BiTeF (R-3m)

BiTeF was built from LaSF (R-3m; itself a constructed crystal) by replacing S by Te, then replacing La by Y, then replacing Y by Bi.

Our DFT code relaxed the cell in HSE06, with our DFT code's soft PAW datasets, plane waves to 420 eV, Gaussian smearing of 0.02 eV. That geometry also served for rMGGAC (VASP). A copy was also relaxed with r2SCAN (our DFT code) and the machine-learned potential PET-MAD-S 1.6.

Computing times, on virtual CPUs of a shared Intel Xeon server
Method | k-points | One run
HSE06 (our DFT code) | 10×10×4 | 2.3 min on 8 CPUs
r2SCAN (our DFT code) | 11×11×4 | 4 min on 1 CPU
rMGGAC (VASP) | 11×11×4 | not given
mBJ (VASP) | 11×11×4 | not given
DSH (our DFT code) | 4×4×2 | 86 s on 1 CPU
PET-MAD-S 1.6 | n/a | under 1 s on 1 CPU
One run is the wall time to compute the 6-atom cell from scratch, at fixed geometry with those k-points, plus any analysis of its bands, orbitals and charges, which differs between methods. One run of DSH (our DFT code) leaves out the run for its permittivity.

A machine-learned potential finds that this structure, once disturbed, distorts and gains at least 11 meV per atom. Spin-orbit coupling is left out of the properties listed below, though the crystal holds Bi and Te. rMGGAC is the meta-GGA MGGAC with a revised correlation, which also depends on the kinetic energy density.

The crystal is trigonal (R-3m). Its primitive cell in extended XYZ format, in Å:
6
Lattice="2.1433 3.7123 0 -2.1433 3.7123 0 0 -2.4749 9.9423" pbc="T T T"
F 0 0 9.856
F 0 4.95 0.086
Te 0 0 3.124
Te 0 4.95 6.818
Bi 0 0 0
Bi 0 2.475 4.971

At 0 K, HSE06 finds it unstable, with imaginary vibration at the zone centre (down to 141i cm⁻¹).

Band gap (eV): HSE06 gives 0.87, r2SCAN gives 0.67, rMGGAC gives 1.09
Formation energy (eV/atom): HSE06 gives −1.117, r2SCAN gives −1.201, PET-MAD-S 1.6 gives −1.215
Volume per atom (Å³): HSE06 gives 26.37, r2SCAN gives 26.50, PET-MAD-S 1.6 gives 26.48
Bulk modulus (GPa): PET-MAD-S 1.6 gives 55
Harmonic-mean electron mass (m_e): r2SCAN gives 0.159
Harmonic-mean hole mass (m_e): r2SCAN gives 0.53
Shear modulus (GPa): PET-MAD-S 1.6 gives 17

In HSE06 the gap is indirect. Local-orbital PBEsol in the program SIESTA disagrees on the band gap, giving 0.33 eV.